Relaxed point defects in Y3IrO6 (R-3)

Each is one defect in a periodic cell, named by the atoms that it adds and removes. Nearby atoms may have rearranged, and its site needn't be the most stable one. Unless it was free, the lattice is the bulk crystal's, which may come from another functional.

One interstitial Cd atom (CdIr6O36Y18, charge +2), loosely relaxed in r2SCAN:
61
Lattice="4.8345 -8.3737 0 -4.8345 -8.3737 0 0 0 -9.9957" pbc="T T T"
Ir -4.83 -8.375 -9.89
O -1.237 -12.479 -9.435
O 1.769 -11.582 -9.434
O -0.512 -9.433 -9.436
O 3.138 -8.125 -8.775
O -3.765 -7.033 -8.764
O 0.64 -1.605 -8.785
Y 0.899 -7.805 -8.544
Y -2.364 -5.25 -8.544
Y 1.477 -3.702 -8.543
Ir 0.006 -11.166 -8.404
Y -0.896 -14.324 -8.299
Y 3.191 -10.364 -8.292
Y -2.28 -8.812 -8.296
O -1.034 -6.97 -7.819
O 1.721 -5.794 -7.823
O -0.677 -3.99 -7.813
O 0.666 -12.874 -7.4
O -1.804 -10.885 -7.397
O 1.153 -9.742 -7.392
Ir 0.005 -5.585 -6.709
Cd -4.827 -8.367 -6.508
O -0.789 -14.773 -6.105
O 3.531 -10.041 -6.098
O -2.725 -8.675 -6.099
O 0.718 -7.269 -5.676
O -1.807 -5.358 -5.671
O 1.11 -4.128 -5.677
Y 0.793 -13.362 -5.288
Y -2.292 -10.752 -5.285
Y 1.515 -9.385 -5.282
Y -1.398 -7.421 -4.856
Y 2.301 -5.886 -4.853
Y -0.88 -3.446 -4.854
O -1.115 -12.537 -4.383
O 1.753 -11.451 -4.389
O -0.622 -9.51 -4.385
O 3.002 -8.088 -3.941
O -3.686 -6.912 -3.945
O 0.687 -1.738 -3.942
Ir -4.828 -8.377 -3.835
Ir 0.006 -11.165 -3.321
O -1.241 -7.005 -2.694
O 1.853 -5.942 -2.691
O -0.603 -3.803 -2.691
O 0.653 -12.865 -2.306
O -1.788 -10.873 -2.303
O 1.158 -9.754 -2.312
Y 2.491 -7.99 -1.727
Y -3.324 -6.531 -1.731
Ir 0.004 -5.583 -1.712
Y 0.85 -2.225 -1.725
Y -1.533 -12.989 -1.554
Y 2.358 -11.585 -1.552
Y -0.806 -8.918 -1.554
O -0.688 -15.027 -0.863
O 3.697 -9.832 -0.869
O -2.993 -8.631 -0.864
O 0.664 -7.309 -0.696
O -1.822 -5.293 -0.695
O 1.17 -4.15 -0.696

One interstitial Cd atom (CdIr6O36Y18), loosely relaxed in r2SCAN:
61
Lattice="4.8345 -8.3737 0 -4.8345 -8.3737 0 0 0 -9.9957" pbc="T T T"
Ir -4.813 -8.39 -9.829
O 1.725 -11.669 -9.434
O -0.501 -9.498 -9.437
O -1.213 -12.599 -9.341
O 3.237 -8.13 -8.605
Y 0.955 -7.776 -8.592
O -3.775 -7.104 -8.626
O 0.653 -1.577 -8.648
Y -2.381 -5.292 -8.543
Y 1.5 -3.714 -8.524
Ir -0.004 -11.217 -8.362
Y 3.172 -10.408 -8.359
Y -2.217 -8.841 -8.265
Y -0.858 -14.37 -8.11
O -0.988 -6.963 -7.903
O -0.667 -4.01 -7.932
O 1.803 -5.804 -7.762
O 1.158 -9.714 -7.524
O 0.662 -12.94 -7.296
O -1.815 -10.92 -7.329
Ir 0.02 -5.565 -6.755
Cd 0.092 -0.278 -6.536
O 3.437 -10.17 -6.194
O -2.616 -8.687 -6.116
O 0.697 -7.248 -5.753
O -0.707 -14.922 -5.724
O -1.73 -5.286 -5.687
O 1.065 -4.126 -5.623
Y 1.411 -9.473 -5.373
Y -2.369 -10.717 -5.159
Y 0.853 -13.377 -5.119
Y -1.373 -7.39 -4.829
Y 2.237 -5.964 -4.757
Y -0.865 -3.355 -4.771
O -1.135 -12.488 -4.44
O 1.776 -11.449 -4.297
O -0.641 -9.506 -4.314
Ir -0.233 -16.255 -4.08
O 2.581 -8.272 -4.088
O -3.31 -6.834 -4.063
O 0.553 -1.558 -3.888
Ir -0.01 -11.187 -3.292
O -1.1 -7.051 -2.638
O 1.871 -5.899 -2.619
O -0.605 -3.845 -2.632
O 0.624 -12.919 -2.332
O -1.806 -10.916 -2.297
O 1.133 -9.877 -2.143
Y 2.571 -8.062 -1.922
Y -3.358 -6.64 -1.9
Y 0.819 -2.174 -1.82
Ir 0.029 -5.608 -1.634
Y -1.527 -13.027 -1.473
Y 2.35 -11.677 -1.54
Y -0.777 -8.95 -1.539
O -2.994 -8.655 -0.865
O -0.678 -15.075 -0.829
O 3.688 -9.854 -0.825
O 0.765 -7.365 -0.716
O -1.882 -5.395 -0.702
O 1.186 -4.091 -0.662

One interstitial Cd atom (CdIr6O36Y18, charge -2, atomic moments summing to 1.6 μB), loosely relaxed in r2SCAN:
61
Lattice="4.8345 -8.3737 0 -4.8345 -8.3737 0 0 0 -9.9957" pbc="T T T"
Ir 4.83 -8.37 -9.993
O -1.194 -12.58 -9.369
O 1.821 -11.488 -9.38
O -0.601 -9.436 -9.432
O 3.035 -8.124 -9.035
O -3.744 -6.912 -9.03
O 0.668 -1.701 -9.039
Y 0.86 -7.821 -8.658
Y -2.373 -5.199 -8.572
Y 1.5 -3.735 -8.556
Ir 0.003 -11.156 -8.405
Y -2.409 -8.77 -8.324
Y -0.884 -14.464 -8.248
Y 3.285 -10.266 -8.239
O -1.068 -6.938 -7.98
O 1.702 -5.856 -7.913
O -0.651 -3.958 -7.931
O 1.166 -9.674 -7.461
O 0.673 -12.887 -7.437
O -1.846 -10.901 -7.443
Ir -0.028 -5.586 -6.815
O -2.547 -8.671 -6.182
Cd 4.724 -8.367 -6.203
O -0.874 -14.609 -6.086
O 3.419 -10.233 -6.064
O 0.586 -7.232 -5.722
O -1.81 -5.335 -5.746
O 1.081 -4.18 -5.734
Y 0.746 -13.291 -5.291
Y -2.297 -10.735 -5.294
Y 1.475 -9.391 -5.281
Y -1.503 -7.384 -4.805
Y 2.241 -5.978 -4.818
Y -0.851 -3.484 -4.781
O -0.614 -9.538 -4.361
O -1.152 -12.505 -4.348
O 1.736 -11.458 -4.313
O 2.658 -8.052 -4.103
O 0.753 -2.071 -3.957
O -3.626 -6.574 -3.948
Ir -4.085 -8.487 -3.743
Ir -0.009 -11.174 -3.25
O -1.191 -6.985 -2.656
O 1.862 -5.865 -2.659
O -0.672 -3.828 -2.608
O -1.753 -10.897 -2.161
O 1.119 -9.795 -2.203
O 0.623 -12.801 -2.125
Y 2.525 -8.013 -1.97
Y -3.333 -6.514 -1.762
Y 0.859 -2.235 -1.75
Ir 0.014 -5.585 -1.685
Y -0.843 -8.904 -1.571
Y -1.533 -13.018 -1.499
Y 2.357 -11.555 -1.502
O -0.707 -15.067 -0.984
O 3.708 -9.804 -0.984
O -2.962 -8.611 -0.838
O 0.696 -7.353 -0.796
O -1.81 -5.265 -0.696
O 1.199 -4.172 -0.683

One interstitial Cd atom (CdIr6O36Y18, charge -4), loosely relaxed in r2SCAN:
61
Lattice="4.8345 -8.3737 0 -4.8345 -8.3737 0 0 0 -9.9957" pbc="T T T"
O 1.828 -11.445 -9.354
O -0.652 -9.452 -9.425
O -1.183 -12.637 -9.347
O 2.985 -8.136 -9.133
O -3.77 -6.884 -9.093
O 0.655 -1.726 -9.107
Y 0.821 -7.846 -8.662
Y -2.408 -5.174 -8.589
Y 1.493 -3.749 -8.576
Ir -0.025 -11.165 -8.397
Y -2.465 -8.757 -8.301
Y -0.892 -14.535 -8.184
Y 3.322 -10.224 -8.183
O -1.083 -6.884 -8.118
O 1.691 -5.882 -7.956
O -0.656 -3.949 -7.964
O 1.144 -9.673 -7.466
O 0.653 -12.895 -7.436
O -1.893 -10.967 -7.444
Ir -0.041 -5.592 -6.862
O -2.052 -8.681 -6.252
Cd 4.807 -8.379 -6.23
O -0.933 -14.526 -6.043
O 3.318 -10.311 -6.04
O -1.822 -5.311 -5.808
O 0.607 -7.209 -5.742
O 1.046 -4.233 -5.718
Y 0.717 -13.257 -5.279
Y 1.448 -9.38 -5.285
Y -2.287 -10.615 -5.247
Y -1.521 -7.312 -4.757
Y 2.22 -5.958 -4.783
Y -0.853 -3.489 -4.769
O -1.161 -12.462 -4.301
O 1.722 -11.448 -4.248
O -0.546 -9.538 -4.239
O 2.61 -8.06 -4.076
O -3.579 -6.49 -3.986
O 0.738 -2.17 -3.987
Ir -3.87 -8.527 -3.819
Ir -0.003 -11.184 -3.167
O -1.173 -6.965 -2.609
O 1.855 -5.864 -2.626
O -0.692 -3.844 -2.59
O 0.626 -12.826 -2.064
O -1.748 -10.917 -2.089
O 1.105 -9.812 -2.096
Y 2.482 -8.024 -1.948
Y -3.347 -6.54 -1.817
Y 0.865 -2.212 -1.812
Ir 0.008 -5.575 -1.659
Y -0.886 -8.905 -1.585
Y -1.529 -13.031 -1.473
Y 2.359 -11.562 -1.477
O -0.713 -15.1 -1.065
O 3.723 -9.794 -1.068
O -2.973 -8.606 -0.843
O 0.666 -7.359 -0.791
O -1.83 -5.263 -0.703
O 1.208 -4.151 -0.699
Ir 4.816 -8.375 -0.039

One interstitial Cd atom (CdIr6O36Y18, charge -3, atomic moments summing to 0.6 μB), loosely relaxed in r2SCAN:
61
Lattice="4.8345 -8.3737 0 -4.8345 -8.3737 0 0 0 -9.9957" pbc="T T T"
Ir 4.829 -8.374 -9.982
O -1.195 -12.589 -9.359
O 1.818 -11.491 -9.37
O -0.594 -9.443 -9.446
O 3.04 -8.128 -9.018
O -3.76 -6.929 -8.994
O 0.658 -1.686 -8.999
Y 0.861 -7.824 -8.674
Y -2.385 -5.209 -8.575
Y 1.502 -3.724 -8.547
Ir -0.006 -11.158 -8.403
Y -2.396 -8.775 -8.33
Y -0.889 -14.472 -8.232
Y 3.287 -10.268 -8.232
O -1.061 -6.935 -8.042
O -0.656 -3.959 -7.962
O 1.707 -5.858 -7.94
O 1.16 -9.671 -7.473
O 0.662 -12.891 -7.442
O -1.851 -10.901 -7.428
Ir -0.031 -5.591 -6.852
O -2.485 -8.635 -6.214
O -0.898 -14.585 -6.077
O 3.398 -10.254 -6.069
Cd 4.696 -8.357 -6.099
O -1.813 -5.324 -5.803
O 1.061 -4.2 -5.752
O 0.593 -7.222 -5.746
Y 0.735 -13.274 -5.285
Y 1.465 -9.378 -5.299
Y -2.322 -10.658 -5.239
Y -1.532 -7.347 -4.782
Y 2.223 -5.952 -4.813
Y -0.856 -3.494 -4.777
O -0.572 -9.532 -4.351
O -1.168 -12.488 -4.338
O 1.731 -11.447 -4.316
O 2.651 -8.045 -4.117
O -3.576 -6.515 -3.985
O 0.721 -2.175 -3.967
Ir -3.892 -8.538 -3.754
Ir -0.007 -11.176 -3.239
O 1.859 -5.866 -2.652
O -1.16 -6.971 -2.636
O -0.71 -3.857 -2.593
O 1.126 -9.804 -2.189
O 0.607 -12.808 -2.109
O -1.741 -10.906 -2.133
Y 2.544 -8.026 -1.989
Y -3.355 -6.546 -1.82
Y 0.846 -2.21 -1.796
Ir 0.015 -5.583 -1.662
Y -0.855 -8.902 -1.593
Y -1.546 -13.017 -1.486
Y 2.344 -11.573 -1.487
O -0.711 -15.075 -0.986
O 3.704 -9.812 -0.974
O -2.957 -8.614 -0.814
O 0.722 -7.367 -0.807
O -1.833 -5.29 -0.698
O 1.201 -4.141 -0.678

One interstitial Cd atom (CdIr6O36Y18, charge -1, atomic moments summing to 1 μB), loosely relaxed in r2SCAN:
61
Lattice="4.8345 -8.3737 0 -4.8345 -8.3737 0 0 0 -9.9957" pbc="T T T"
Ir 0.005 -0.025 -9.881
O -1.23 -12.526 -9.426
O 1.785 -11.582 -9.369
O -0.544 -9.453 -9.383
O 3.091 -8.168 -8.844
O -3.722 -7.017 -8.845
O 0.631 -1.611 -8.75
Y 1.48 -3.716 -8.631
Y 0.893 -7.83 -8.526
Y -2.358 -5.253 -8.495
Ir -0.009 -11.194 -8.381
Y -0.878 -14.401 -8.311
Y 3.223 -10.354 -8.269
Y -2.324 -8.81 -8.271
O -1.051 -6.989 -7.886
O 1.733 -5.813 -7.913
O -0.639 -3.992 -7.846
O 0.661 -12.917 -7.385
O -1.866 -10.91 -7.438
O 1.153 -9.757 -7.403
Ir 0.028 -5.626 -6.769
O -0.78 -14.85 -6.177
O 3.481 -10.117 -6.116
O -2.624 -8.671 -6.098
Cd 0.082 -0.174 -6.07
O 0.71 -7.295 -5.714
O -1.756 -5.389 -5.71
O 1.146 -4.279 -5.675
Y 0.813 -13.413 -5.252
Y -2.27 -10.816 -5.272
Y 1.474 -9.461 -5.265
Y -1.394 -7.415 -4.769
Y 2.355 -6.022 -4.795
Y -0.785 -3.453 -4.829
O -1.091 -12.562 -4.389
O 1.759 -11.513 -4.375
O -0.619 -9.54 -4.348
O 0.787 -2.024 -4.13
O 2.697 -8.251 -3.904
O -3.397 -6.738 -3.898
Ir -0.263 -16.064 -3.659
Ir 0.02 -11.198 -3.279
O -0.674 -3.85 -2.669
O -1.144 -7.071 -2.595
O 1.82 -5.921 -2.648
O 0.646 -12.842 -2.176
O -1.745 -10.892 -2.241
O 1.121 -9.849 -2.138
Y 0.831 -2.158 -1.992
Y 2.497 -8.023 -1.726
Y -3.321 -6.554 -1.703
Ir 0.009 -5.582 -1.656
Y -1.541 -13.026 -1.551
Y 2.381 -11.616 -1.484
Y -0.807 -8.957 -1.49
O 3.734 -9.866 -0.874
O -3.005 -8.679 -0.864
O -0.715 -15.018 -0.755
O 1.165 -4.05 -0.77
O 0.668 -7.315 -0.653
O -1.818 -5.297 -0.634

One interstitial Cd atom (CdIr6O36Y18, charge +1, atomic moments summing to 0.9 μB), loosely relaxed in r2SCAN:
61
Lattice="4.8345 -8.3737 0 -4.8345 -8.3737 0 0 0 -9.9957" pbc="T T T"
Ir -4.831 -8.376 -9.875
O -1.242 -12.464 -9.432
O 1.78 -11.575 -9.423
O -0.505 -9.428 -9.434
O 0.636 -1.622 -8.801
O 3.156 -8.132 -8.73
O -3.779 -7.056 -8.713
Y 0.906 -7.818 -8.561
Y -2.366 -5.268 -8.57
Y 1.466 -3.709 -8.539
Ir 0.013 -11.16 -8.396
Y -0.899 -14.319 -8.313
Y 3.195 -10.366 -8.268
Y -2.29 -8.822 -8.305
O 1.704 -5.808 -7.861
O -1.037 -6.989 -7.831
O -0.688 -4.005 -7.84
O 0.682 -12.887 -7.426
O -1.816 -10.887 -7.414
O 1.167 -9.727 -7.365
Ir -0.001 -5.594 -6.725
Cd -0.011 -16.69 -6.449
O -0.819 -14.718 -6.147
O 3.55 -10.05 -6.085
O -2.731 -8.686 -6.116
O -1.8 -5.356 -5.662
O 1.11 -4.139 -5.718
O 0.698 -7.253 -5.649
Y 0.781 -13.348 -5.294
Y -2.28 -10.763 -5.295
Y 1.552 -9.35 -5.239
Y -1.438 -7.423 -4.858
Y 2.311 -5.892 -4.833
Y -0.855 -3.454 -4.83
O -1.123 -12.528 -4.366
O 1.751 -11.444 -4.405
O -0.616 -9.508 -4.405
O 3.039 -7.958 -3.987
O -3.79 -6.828 -3.988
O 0.773 -1.915 -3.933
Ir 0.075 -0.143 -3.807
Ir 0.012 -11.151 -3.322
O -1.252 -7.017 -2.706
O 1.842 -5.902 -2.67
O -0.651 -3.821 -2.662
O 1.178 -9.73 -2.353
O 0.639 -12.836 -2.272
O -1.753 -10.857 -2.247
Y 2.542 -7.98 -1.808
Y -3.367 -6.557 -1.813
Ir -0.012 -5.592 -1.697
Y 0.848 -2.217 -1.723
Y -1.536 -12.976 -1.544
Y 2.346 -11.581 -1.538
Y -0.79 -8.9 -1.549
O 3.687 -9.827 -0.852
O -0.689 -15.014 -0.837
O -2.98 -8.62 -0.832
O 0.705 -7.326 -0.712
O -1.868 -5.323 -0.712
O 1.154 -4.154 -0.689
